Relaxed point defects in Li3VTa2O6 (Cmcm)

Each is one defect in a periodic cell, named by the atoms that it adds and removes. Nearby atoms may have rearranged, and its site needn't be the most stable one. Unless it was free, the lattice is the bulk crystal's, which may come from another functional.

One interstitial H atom (HLi24O48Ta16V8, charge +1), loosely relaxed in r2SCAN:
97
Lattice="8.533 4.9269 0 8.533 -4.9269 0 0 0 -10.3456" pbc="T T T"
O 9.952 0.789 -9.056
O 8.505 3.296 -9.055
O 7.119 -4.101 -9.048
O 9.955 -4.095 -9.049
O 2.861 -1.636 -9.046
O 5.687 -1.64 -9.048
O 8.536 -1.639 -9.045
O 11.387 -1.641 -9.048
O 4.271 0.818 -9.049
O 7.111 0.82 -9.043
O 12.81 0.815 -9.046
O 5.693 3.283 -9.045
Ta 5.705 -3.281 -7.753
V 8.535 -3.272 -7.753
Ta 11.387 -3.275 -7.753
Ta 1.426 -0.76 -7.753
V 4.269 -0.819 -7.753
Ta 7.102 -0.829 -7.754
Ta 9.969 -0.829 -7.753
V 12.813 -0.826 -7.753
Ta 15.641 -0.804 -7.752
Ta 5.679 1.64 -7.753
V 8.466 1.603 -7.754
Ta 11.428 1.615 -7.753
H 9.875 2.411 -7.753
O 7.119 -4.1 -6.458
O 9.955 -4.095 -6.458
O 2.861 -1.635 -6.459
O 5.688 -1.639 -6.458
O 8.536 -1.639 -6.462
O 11.387 -1.642 -6.459
O 4.271 0.818 -6.458
O 7.112 0.82 -6.464
O 12.81 0.815 -6.46
O 5.693 3.283 -6.461
O 9.952 0.788 -6.449
O 8.504 3.296 -6.449
Li 4.27 -2.458 -5.14
Li 7.153 -2.463 -5.147
Li 9.917 -2.46 -5.145
Li 2.895 0.002 -5.138
Li 5.642 -0.005 -5.141
Li 8.54 -0.015 -5.135
Li 11.417 -0.009 -5.136
Li 14.186 -0.001 -5.144
Li 17.055 0.001 -5.137
Li 4.27 2.462 -5.147
Li 7.144 2.474 -5.135
Li 9.904 2.469 -5.143
O 8.534 -3.287 -3.882
O 4.268 -0.823 -3.881
O 7.113 -0.823 -3.884
O 9.955 -0.826 -3.882
O 12.8 -0.823 -3.882
O 2.847 1.639 -3.884
O 5.689 1.64 -3.884
O 8.533 1.64 -3.882
O 11.38 1.64 -3.883
O 14.22 1.641 -3.884
O 7.111 4.105 -3.882
O 9.955 4.103 -3.884
Ta 5.691 -1.646 -2.58
V 8.534 -1.646 -2.58
Ta 11.377 -1.648 -2.58
Ta 1.424 0.816 -2.581
V 4.268 0.818 -2.58
Ta 7.11 0.817 -2.58
Ta 9.958 0.817 -2.581
V 12.8 0.819 -2.58
Ta 15.642 0.819 -2.581
Ta 5.689 3.281 -2.581
V 8.533 3.282 -2.58
Ta 11.376 3.28 -2.581
O 8.534 -3.287 -1.279
O 4.268 -0.824 -1.279
O 7.113 -0.823 -1.277
O 9.955 -0.826 -1.279
O 12.801 -0.824 -1.278
O 2.847 1.639 -1.277
O 5.689 1.64 -1.277
O 8.533 1.639 -1.278
O 11.379 1.64 -1.277
O 14.221 1.64 -1.277
O 7.111 4.105 -1.279
O 9.955 4.103 -1.277
Li 4.271 -2.458 -0.02
Li 7.153 -2.463 -0.015
Li 9.916 -2.46 -0.017
Li 2.894 0.004 -0.023
Li 5.642 -0.005 -0.02
Li 8.538 -0.015 -0.025
Li 11.418 -0.011 -0.024
Li 14.186 -0.001 -0.017
Li 17.057 0.004 -0.025
Li 4.269 2.463 -0.015
Li 7.144 2.473 -0.026
Li 9.913 2.461 -0.022

One interstitial H atom (HLi24O48Ta16V8, charge -1, atomic moments summing to 1.9 μB), loosely relaxed in r2SCAN:
97
Lattice="8.533 4.9269 0 8.533 -4.9269 0 0 0 -10.3456" pbc="T T T"
Li 7.143 -2.447 -10.341
Li 9.911 -2.449 -10.335
Li 2.863 -0.004 -10.34
Li 8.492 0.03 -10.284
Li 11.392 0.011 -10.314
Li 7.175 2.448 -10.298
Li 9.871 2.482 -10.284
Li 12.786 2.457 -10.334
O 6.94 0.716 -9.186
O 8.538 3.481 -9.179
O 7.101 -4.067 -9.074
O 9.959 -4.077 -9.072
O 5.664 -1.662 -9.072
O 8.535 -1.655 -9.063
O 2.857 -1.64 -9.065
O 11.385 -1.645 -9.073
O 14.174 -1.616 -9.1
O 4.226 0.811 -9.071
O 12.804 0.817 -9.072
O 9.977 0.807 -9.04
H 7.221 2.4 -7.929
Ta 5.686 -3.271 -7.764
V 8.534 -3.279 -7.764
Ta 11.362 -3.287 -7.764
V 4.26 -0.827 -7.765
Ta 7.117 -0.816 -7.778
V 12.803 -0.823 -7.771
Ta 15.646 -0.773 -7.801
Ta 5.652 1.616 -7.803
Ta 9.957 4.096 -7.777
Ta 9.966 -0.844 -7.741
Ta 11.402 1.646 -7.741
V 8.719 1.535 -7.532
O 7.114 -4.098 -6.472
O 9.951 -4.104 -6.457
O 8.528 -1.67 -6.452
O 5.684 -1.642 -6.458
O 14.217 -1.64 -6.495
O 4.26 0.813 -6.475
O 11.405 -1.668 -6.446
O 2.867 -1.626 -6.449
O 7.055 0.796 -6.432
O 12.834 0.81 -6.448
O 8.525 3.342 -6.43
O 10.092 0.741 -6.339
Li 4.271 -2.463 -5.187
Li 7.15 -2.462 -5.197
Li 9.917 -2.471 -5.187
Li 2.882 -0.005 -5.196
Li 5.663 -0.005 -5.204
Li 8.537 -0.03 -5.176
Li 11.444 -0.015 -5.177
Li 14.186 -0.007 -5.196
Li 4.27 2.46 -5.196
Li 7.143 2.466 -5.201
Li 9.941 2.474 -5.176
Li 8.543 4.918 -5.199
O 8.531 -3.285 -3.895
O 4.264 -0.822 -3.893
O 7.112 -0.825 -3.893
O 9.948 -0.829 -3.881
O 12.796 -0.822 -3.895
O 15.64 -0.821 -3.899
O 2.843 1.64 -3.896
O 5.681 1.642 -3.899
O 8.531 1.641 -3.892
O 11.382 1.642 -3.881
O 14.216 1.641 -3.898
O 9.954 4.103 -3.893
Ta 5.689 -1.646 -2.596
V 8.529 -1.646 -2.591
Ta 11.372 -1.646 -2.591
Ta 1.421 0.818 -2.596
V 4.263 0.82 -2.598
Ta 7.104 0.819 -2.593
Ta 9.952 0.819 -2.585
V 12.796 0.82 -2.592
Ta 15.638 0.819 -2.599
Ta 5.686 3.282 -2.598
V 8.528 3.284 -2.593
Ta 11.375 3.282 -2.589
O 8.529 -3.286 -1.295
O 1.422 -0.817 -1.301
O 4.266 -0.821 -1.293
O 7.111 -0.831 -1.304
O 9.948 -0.824 -1.287
O 12.795 -0.821 -1.298
O 15.636 -0.818 -1.307
O 2.844 1.64 -1.295
O 5.674 1.643 -1.308
O 8.527 1.643 -1.29
O 11.377 1.642 -1.287
O 14.217 1.64 -1.296
Li 8.538 -4.891 -0.014
Li 12.789 -2.456 -0.008
Li 5.623 -0.02 -0.009
Li 14.165 0.001 -0.009

One interstitial H atom (HLi24O48Ta16V8, atomic moments summing to 1 μB), loosely relaxed in r2SCAN:
97
Lattice="8.533 4.9269 0 8.533 -4.9269 0 0 0 -10.3456" pbc="T T T"
Li 7.155 -2.466 -10.342
Li 9.915 -2.461 -10.343
Li 5.646 -0.002 -10.342
Li 8.541 -0.008 -10.343
Li 11.409 -0.004 -10.342
Li 14.186 -0.003 -10.344
Li 4.268 2.465 -10.342
Li 7.151 2.472 -10.344
Li 9.907 2.458 -10.331
Li 8.526 4.919 -10.344
O 7.119 -4.106 -9.054
O 9.957 -4.09 -9.058
O 5.686 -1.651 -9.058
O 8.536 -1.65 -9.051
O 2.89 -1.617 -9.06
O 11.383 -1.637 -9.053
O 14.216 -1.637 -9.052
O 4.26 0.822 -9.057
O 7.065 0.794 -9.08
O 9.978 0.795 -9.073
O 12.816 0.814 -9.055
O 8.523 3.317 -9.073
Ta 5.706 -3.288 -7.753
V 8.536 -3.28 -7.753
Ta 11.381 -3.269 -7.753
Ta 1.446 -0.768 -7.753
V 4.274 -0.817 -7.753
Ta 7.098 -0.837 -7.753
Ta 9.954 -0.815 -7.753
V 12.807 -0.822 -7.753
Ta 5.669 1.642 -7.753
V 8.381 1.555 -7.753
Ta 11.432 1.636 -7.753
H 9.909 2.446 -7.753
Ta 7.111 4.102 -7.753
O 7.12 -4.106 -6.452
O 8.536 -1.65 -6.455
O 11.382 -1.637 -6.453
O 14.216 -1.637 -6.454
O 12.816 0.814 -6.451
O 9.957 -4.09 -6.449
O 5.686 -1.651 -6.448
O 2.89 -1.617 -6.446
O 4.26 0.822 -6.449
O 7.065 0.793 -6.426
O 9.978 0.795 -6.433
O 8.523 3.316 -6.433
Li 4.274 -2.459 -5.157
Li 7.155 -2.466 -5.164
Li 9.916 -2.461 -5.163
Li 2.896 0.002 -5.156
Li 5.647 -0.002 -5.164
Li 8.541 -0.008 -5.163
Li 11.408 -0.003 -5.164
Li 14.186 -0.003 -5.162
Li 4.268 2.465 -5.164
Li 7.15 2.472 -5.163
Li 9.904 2.46 -5.177
Li 8.526 4.919 -5.163
O 8.535 -3.288 -3.881
O 4.27 -0.822 -3.879
O 7.116 -0.825 -3.88
O 9.954 -0.825 -3.88
O 12.799 -0.822 -3.881
O 2.848 1.64 -3.882
O 5.687 1.641 -3.881
O 8.534 1.64 -3.881
O 11.382 1.641 -3.881
O 14.222 1.64 -3.882
O 7.112 4.104 -3.88
O 9.956 4.103 -3.882
Ta 5.693 -1.646 -2.58
V 8.535 -1.646 -2.581
Ta 11.376 -1.646 -2.58
Ta 1.425 0.816 -2.581
V 4.268 0.819 -2.581
Ta 7.111 0.817 -2.58
Ta 9.958 0.818 -2.58
V 12.8 0.819 -2.58
Ta 15.643 0.817 -2.58
Ta 5.69 3.281 -2.58
V 8.535 3.281 -2.581
Ta 11.377 3.281 -2.58
O 8.535 -3.288 -1.28
O 4.27 -0.822 -1.282
O 7.116 -0.825 -1.28
O 9.954 -0.826 -1.281
O 12.799 -0.823 -1.28
O 2.847 1.64 -1.279
O 5.687 1.641 -1.28
O 8.534 1.64 -1.28
O 11.381 1.641 -1.28
O 14.222 1.639 -1.279
O 7.112 4.103 -1.281
O 9.956 4.103 -1.28
Li 4.275 -2.458 -0.004
Li 2.896 0.003 -0.005
